Relaxed structures from a DFT study of Fe on Ge's site in Ge (Fd-3m)

They can include metastable forms and reference structures, such as a clean host or a free molecule. Learned potentials proposed many of the starting structures, and made any amorphous part.

A periodic cell (FeGe215, charge -1, net moment 3 μB), relaxed in HSE06:
216
Lattice="-16.9712 0.0001 0 -0.0001 16.9732 0 0 0 -16.9735" pbc="T T T"
Ge -2.13 9.182 -16.351
Ge -16.252 12.033 -16.354
Ge -16.265 0.707 -16.267
Ge -10.599 0.716 -16.264
Ge -4.95 0.709 -16.265
Ge -13.435 3.535 -16.264
Ge -7.787 3.527 -16.263
Ge -2.12 3.537 -16.267
Ge -4.983 6.332 -16.265
Ge -16.257 6.37 -16.268
Ge -10.605 6.365 -16.264
Ge -13.44 9.186 -16.269
Ge -7.777 9.195 -16.267
Ge -10.608 12.022 -16.267
Ge -4.944 12.03 -16.269
Ge -2.129 14.847 -16.27
Ge -13.403 14.884 -16.265
Ge -7.78 14.852 -16.265
Ge -0.707 2.122 -14.851
Ge -14.853 4.95 -14.852
Ge -3.539 4.948 -14.851
Ge -12.02 7.783 -14.852
Ge -6.367 7.776 -14.851
Ge -0.735 7.791 -14.889
Ge -14.864 10.633 -14.891
Ge -9.193 10.608 -14.851
Ge -3.522 10.581 -14.89
Ge -12.019 13.44 -14.852
Ge -6.364 13.434 -14.853
Ge -0.682 13.423 -14.892
Ge -14.847 16.269 -14.851
Ge -3.533 16.267 -14.852
Ge -12.022 2.121 -14.849
Ge -6.364 2.122 -14.849
Ge -9.192 4.951 -14.849
Ge -9.193 16.265 -14.849
Ge -16.274 9.202 -13.478
Ge -2.113 12.013 -13.478
Ge -13.437 0.709 -13.433
Ge -7.777 0.705 -13.436
Ge -2.122 0.708 -13.434
Ge -16.264 3.535 -13.434
Ge -10.609 3.538 -13.436
Ge -4.949 3.534 -13.433
Ge -13.438 6.368 -13.44
Ge -7.78 6.366 -13.433
Ge -2.115 6.365 -13.447
Ge -10.606 9.193 -13.434
Ge -4.948 9.201 -13.449
Ge -13.438 12.016 -13.45
Ge -7.779 12.023 -13.435
Ge -16.271 14.849 -13.45
Ge -4.947 14.849 -13.44
Ge -10.606 14.85 -13.433
Ge -14.851 2.122 -12.017
Ge -9.193 2.122 -12.024
Ge -3.535 2.122 -12.017
Ge -12.024 4.954 -12.023
Ge -6.362 4.953 -12.021
Ge -0.709 4.951 -12.024
Ge -14.862 7.792 -12.044
Ge -9.193 7.78 -12.017
Ge -3.532 7.784 -12.035
Ge -12.023 10.61 -12.025
Ge -6.363 10.606 -12.024
Ge -0.707 10.608 -12.043
Ge -14.855 13.433 -12.036
Ge -9.193 13.436 -12.018
Ge -3.523 13.425 -12.044
Ge -12.024 16.264 -12.021
Ge -6.361 16.263 -12.023
Ge -0.706 16.264 -12.025
Ge -16.265 0.704 -10.605
Ge -10.607 0.707 -10.609
Ge -4.948 0.704 -10.606
Ge -13.437 3.54 -10.606
Ge -7.778 3.537 -10.609
Ge -2.121 3.539 -10.605
Ge -16.266 6.374 -10.616
Ge -10.611 6.367 -10.605
Ge -4.944 6.371 -10.612
Ge -13.445 9.196 -10.616
Ge -7.775 9.194 -10.605
Ge -2.118 9.198 -10.617
Ge -16.268 12.019 -10.617
Ge -10.611 12.022 -10.606
Ge -4.941 12.021 -10.616
Ge -13.442 14.846 -10.613
Ge -2.12 14.843 -10.616
Ge -7.775 14.85 -10.606
Ge -12.022 2.122 -9.194
Ge -6.363 2.122 -9.194
Ge -0.707 2.122 -9.194
Ge -14.853 4.959 -9.197
Ge -9.193 4.952 -9.194
Ge -3.532 4.959 -9.191
Ge -12.03 7.783 -9.196
Ge -6.356 7.783 -9.191
Ge -0.707 7.785 -9.194
Ge -14.856 10.609 -9.194
Ge -9.193 10.608 -9.194
Ge -3.53 10.608 -9.194
Ge -12.03 13.434 -9.191
Ge -6.356 13.434 -9.197
Ge -0.707 13.432 -9.194
Ge -14.853 16.258 -9.191
Ge -9.193 16.265 -9.194
Ge -3.533 16.258 -9.197
Ge -13.437 0.704 -7.782
Ge -7.778 0.707 -7.779
Ge -2.121 0.704 -7.783
Ge -16.264 3.54 -7.782
Ge -10.607 3.537 -7.779
Ge -4.948 3.54 -7.782
Ge -13.442 6.371 -7.775
Ge -7.775 6.367 -7.782
Ge -2.119 6.374 -7.771
Ge -16.268 9.198 -7.771
Ge -10.611 9.195 -7.782
Ge -4.941 9.196 -7.771
Ge -13.444 12.021 -7.772
Ge -7.775 12.022 -7.783
Ge -2.118 12.019 -7.771
Ge -16.266 14.843 -7.772
Ge -4.944 14.846 -7.776
Ge -10.611 14.85 -7.782
Ge -14.851 2.122 -6.371
Ge -9.193 2.122 -6.364
Ge -3.535 2.122 -6.37
Ge -12.024 4.954 -6.367
Ge -6.361 4.954 -6.365
Ge -0.706 4.953 -6.363
Ge -14.854 7.784 -6.352
Ge -9.193 7.781 -6.37
Ge -12.023 10.607 -6.363
Ge -6.362 10.61 -6.363
Ge -9.192 13.437 -6.371
Ge -3.532 13.433 -6.352
Ge -12.024 16.263 -6.365
Ge -6.362 16.264 -6.367
Ge -0.709 16.266 -6.364
Ge -3.523 7.792 -6.344
Ge -0.707 10.609 -6.344
Ge -14.862 13.425 -6.344
Ge -16.263 0.709 -4.954
Ge -10.609 0.706 -4.952
Ge -4.949 0.709 -4.955
Ge -13.437 3.535 -4.955
Ge -7.776 3.539 -4.952
Ge -2.122 3.535 -4.953
Ge -10.605 6.367 -4.954
Ge -7.779 9.194 -4.953
Ge -10.606 12.024 -4.954
Ge -7.78 14.851 -4.955
Ge -16.271 6.368 -4.938
Ge -4.947 6.368 -4.947
Ge -13.438 9.201 -4.939
Ge -2.112 9.203 -4.909
Ge -16.273 12.015 -4.91
Ge -4.948 12.016 -4.938
Ge -13.438 14.849 -4.948
Ge -2.115 14.852 -4.941
Ge -12.022 2.123 -3.539
Ge -6.363 2.122 -3.539
Ge -0.707 2.122 -3.537
Ge -14.847 4.948 -3.537
Ge -9.193 4.952 -3.538
Ge -3.532 4.95 -3.535
Ge -12.019 7.777 -3.536
Ge -6.364 7.783 -3.535
Ge -0.681 7.794 -3.495
Ge -14.864 10.583 -3.497
Ge -9.193 10.609 -3.537
Ge -3.521 10.636 -3.496
Ge -12.02 13.435 -3.536
Ge -6.367 13.441 -3.537
Ge -0.734 13.426 -3.499
Ge -14.853 16.268 -3.536
Ge -9.192 16.266 -3.539
Ge -3.539 16.269 -3.537
Ge -13.435 0.709 -2.123
Ge -7.787 0.716 -2.124
Ge -2.12 0.706 -2.121
Ge -16.265 3.537 -2.121
Ge -10.598 3.528 -2.124
Ge -4.95 3.535 -2.123
Ge -13.403 6.333 -2.122
Ge -7.78 6.365 -2.123
Ge -2.129 6.37 -2.118
Ge -10.608 9.195 -2.121
Ge -4.944 9.187 -2.118
Ge -13.439 12.031 -2.119
Ge -7.777 12.022 -2.121
Ge -16.257 14.848 -2.12
Ge -10.605 14.853 -2.123
Ge -4.983 14.884 -2.122
Ge -16.251 9.185 -2.034
Ge -2.129 12.036 -2.036
Ge -14.85 2.122 -0.707
Ge -9.193 2.122 -0.707
Ge -3.535 2.122 -0.707
Ge -12.002 4.932 -0.705
Ge -6.384 4.931 -0.709
Ge -0.707 4.956 -0.707
Ge -14.811 7.74 -0.727
Ge -3.574 7.741 -0.684
Ge -9.193 7.78 -0.707
Ge -12.026 10.609 -0.707
Ge -6.359 10.608 -0.707
Fe -0.709 10.608 -0.707
Ge -9.193 13.437 -0.707
Ge -14.811 13.477 -0.688
Ge -3.574 13.476 -0.729
Ge -12.002 16.285 -0.71
Ge -6.384 16.286 -0.705
Ge -0.707 16.261 -0.707

A periodic cell (FeGe215, charge -2, net moment 4 μB), relaxed in HSE06:
216
Lattice="-16.9712 0.0001 0 -0.0001 16.9732 0 0 0 -16.9735" pbc="T T T"
Ge -16.267 0.71 -16.266
Ge -10.612 0.701 -16.266
Ge -4.947 0.714 -16.269
Ge -13.437 3.538 -16.265
Ge -7.792 3.525 -16.276
Ge -2.121 3.564 -16.272
Ge -16.287 6.367 -16.268
Ge -10.602 6.367 -16.268
Ge -4.928 6.395 -16.296
Ge -13.441 9.192 -16.268
Ge -7.755 9.192 -16.268
Ge -2.143 9.164 -16.296
Ge -16.25 12.034 -16.276
Ge -10.605 12.021 -16.265
Ge -4.95 11.995 -16.272
Ge -7.776 14.849 -16.266
Ge -2.124 14.845 -16.269
Ge -13.43 14.857 -16.266
Ge -12.022 2.122 -14.852
Ge -6.365 2.128 -14.852
Ge -0.717 2.133 -14.862
Ge -9.19 4.949 -14.85
Ge -14.859 4.959 -14.861
Ge -3.571 4.961 -14.862
Ge -6.365 7.737 -14.856
Ge -12.021 7.779 -14.854
Ge -0.706 7.821 -14.856
Ge -14.852 10.61 -14.85
Ge -9.184 10.6 -14.861
Ge -3.5 10.598 -14.862
Ge -12.02 13.437 -14.852
Ge -6.354 13.426 -14.862
Ge -0.706 13.431 -14.852
Ge -14.853 16.267 -14.852
Ge -9.19 16.265 -14.852
Ge -3.536 16.266 -14.855
Ge -2.121 6.371 -13.465
Ge -4.95 9.188 -13.465
Ge -13.438 0.708 -13.438
Ge -7.775 0.709 -13.439
Ge -2.121 0.711 -13.44
Ge -16.268 3.54 -13.442
Ge -10.607 3.537 -13.438
Ge -4.939 3.531 -13.433
Ge -13.437 6.364 -13.439
Ge -7.792 6.375 -13.426
Ge -16.25 9.184 -13.426
Ge -10.605 9.195 -13.439
Ge -13.435 12.022 -13.438
Ge -7.774 12.019 -13.442
Ge -2.132 12.027 -13.433
Ge -4.95 14.848 -13.44
Ge -16.267 14.85 -13.439
Ge -10.604 14.851 -13.438
Ge -14.854 2.125 -12.026
Ge -9.191 2.123 -12.024
Ge -3.539 2.115 -12.017
Ge -12.022 4.951 -12.024
Ge -6.365 4.951 -12.029
Ge -0.717 4.96 -12.034
Ge -14.839 7.782 -12.012
Ge -9.203 7.777 -12.013
Ge -3.536 7.779 -12.039
Ge -12.02 10.608 -12.024
Ge -6.354 10.598 -12.034
Ge -0.706 10.608 -12.029
Ge -14.852 13.436 -12.024
Ge -9.189 13.434 -12.026
Ge -3.533 13.443 -12.017
Ge -12.021 16.266 -12.024
Ge -6.363 16.265 -12.025
Ge -0.708 16.267 -12.025
Ge -16.265 0.709 -10.61
Ge -10.606 0.708 -10.609
Ge -4.949 0.703 -10.605
Ge -13.438 3.537 -10.609
Ge -7.775 3.538 -10.61
Ge -2.121 3.539 -10.612
Ge -16.267 6.365 -10.611
Ge -10.612 6.365 -10.603
Ge -4.947 6.367 -10.615
Ge -13.43 9.194 -10.603
Ge -7.776 9.194 -10.611
Ge -2.124 9.191 -10.615
Ge -16.267 12.021 -10.61
Ge -10.604 12.022 -10.609
Ge -4.95 12.02 -10.612
Ge -13.436 14.851 -10.609
Ge -7.777 14.85 -10.61
Ge -2.122 14.855 -10.605
Ge -12.021 2.123 -9.194
Ge -6.363 2.124 -9.193
Ge -0.708 2.123 -9.195
Ge -14.853 4.951 -9.195
Ge -9.19 4.951 -9.193
Ge -3.536 4.953 -9.194
Ge -12.021 7.779 -9.194
Ge -6.361 7.779 -9.194
Ge -0.71 7.779 -9.194
Ge -14.853 10.608 -9.193
Ge -9.19 10.608 -9.195
Ge -3.536 10.606 -9.194
Ge -12.021 13.436 -9.194
Ge -6.363 13.435 -9.195
Ge -0.708 13.435 -9.193
Ge -14.851 16.266 -9.194
Ge -9.191 16.266 -9.194
Ge -3.536 16.266 -9.194
Ge -13.436 0.708 -7.779
Ge -7.777 0.709 -7.778
Ge -2.122 0.703 -7.783
Ge -16.267 3.538 -7.778
Ge -10.604 3.537 -7.779
Ge -4.95 3.539 -7.776
Ge -13.43 6.365 -7.785
Ge -7.776 6.365 -7.777
Ge -2.124 6.367 -7.773
Ge -16.267 9.194 -7.777
Ge -10.612 9.194 -7.785
Ge -4.947 9.191 -7.773
Ge -13.438 12.022 -7.779
Ge -7.775 12.021 -7.778
Ge -2.121 12.02 -7.776
Ge -16.265 14.85 -7.778
Ge -10.606 14.851 -7.779
Ge -4.949 14.855 -7.783
Ge -14.851 2.123 -6.364
Ge -9.189 2.125 -6.362
Ge -3.532 2.115 -6.371
Ge -12.02 4.951 -6.364
Ge -6.354 4.96 -6.354
Ge -0.706 4.951 -6.359
Ge -14.839 7.777 -6.376
Ge -9.203 7.782 -6.376
Ge -12.022 10.608 -6.364
Ge -6.365 10.608 -6.359
Ge -0.717 10.598 -6.354
Ge -14.854 13.434 -6.362
Ge -9.191 13.436 -6.364
Ge -3.539 13.443 -6.371
Ge -12.021 16.266 -6.364
Ge -6.363 16.267 -6.363
Ge -0.708 16.265 -6.363
Ge -3.536 7.779 -6.349
Ge -10.604 0.708 -4.95
Ge -2.132 3.531 -4.955
Ge -16.25 6.375 -4.962
Ge -7.792 9.184 -4.962
Ge -4.939 12.027 -4.955
Ge -13.438 14.851 -4.95
Ge -16.267 0.709 -4.949
Ge -4.95 0.711 -4.948
Ge -13.435 3.537 -4.95
Ge -7.774 3.54 -4.946
Ge -10.605 6.364 -4.949
Ge -4.95 6.371 -4.923
Ge -13.437 9.195 -4.949
Ge -2.121 9.188 -4.923
Ge -16.268 12.019 -4.946
Ge -10.607 12.022 -4.95
Ge -2.121 14.848 -4.948
Ge -7.775 14.85 -4.949
Ge -12.02 2.122 -3.536
Ge -6.354 2.133 -3.526
Ge -0.706 2.128 -3.536
Ge -14.852 4.949 -3.538
Ge -9.183 4.959 -3.528
Ge -3.5 4.961 -3.526
Ge -0.706 7.737 -3.532
Ge -12.021 7.779 -3.534
Ge -6.365 7.821 -3.532
Ge -14.859 10.6 -3.528
Ge -9.191 10.61 -3.538
Ge -3.571 10.598 -3.526
Ge -12.022 13.437 -3.536
Ge -6.365 13.431 -3.536
Ge -0.717 13.426 -3.526
Ge -14.853 16.265 -3.536
Ge -9.19 16.267 -3.536
Ge -3.536 16.266 -3.534
Ge -13.43 0.701 -2.122
Ge -7.775 0.71 -2.122
Ge -2.124 0.714 -2.119
Ge -16.25 3.525 -2.112
Ge -10.605 3.538 -2.123
Ge -4.95 3.564 -2.116
Ge -13.441 6.367 -2.12
Ge -7.755 6.367 -2.12
Ge -2.143 6.395 -2.092
Ge -16.287 9.192 -2.12
Ge -10.602 9.192 -2.12
Ge -4.928 9.164 -2.092
Ge -13.437 12.021 -2.123
Ge -7.792 12.034 -2.112
Ge -2.121 11.995 -2.116
Ge -16.267 14.849 -2.122
Ge -4.947 14.845 -2.119
Ge -10.612 14.857 -2.122
Ge -14.839 2.111 -0.71
Ge -9.203 2.111 -0.705
Ge -3.536 2.138 -0.707
Ge -12.021 4.952 -0.707
Ge -6.365 4.955 -0.665
Ge -0.706 4.955 -0.749
Ge -14.863 7.779 -0.707
Ge -9.179 7.779 -0.707
Fe -3.536 7.78 -0.707
Ge -12.021 10.606 -0.707
Ge -6.365 10.604 -0.749
Ge -0.706 10.604 -0.665
Ge -14.839 13.448 -0.705
Ge -9.203 13.448 -0.71
Ge -3.536 13.421 -0.707
Ge -12.021 16.266 -0.707
Ge -6.361 16.266 -0.707
Ge -0.71 16.266 -0.707
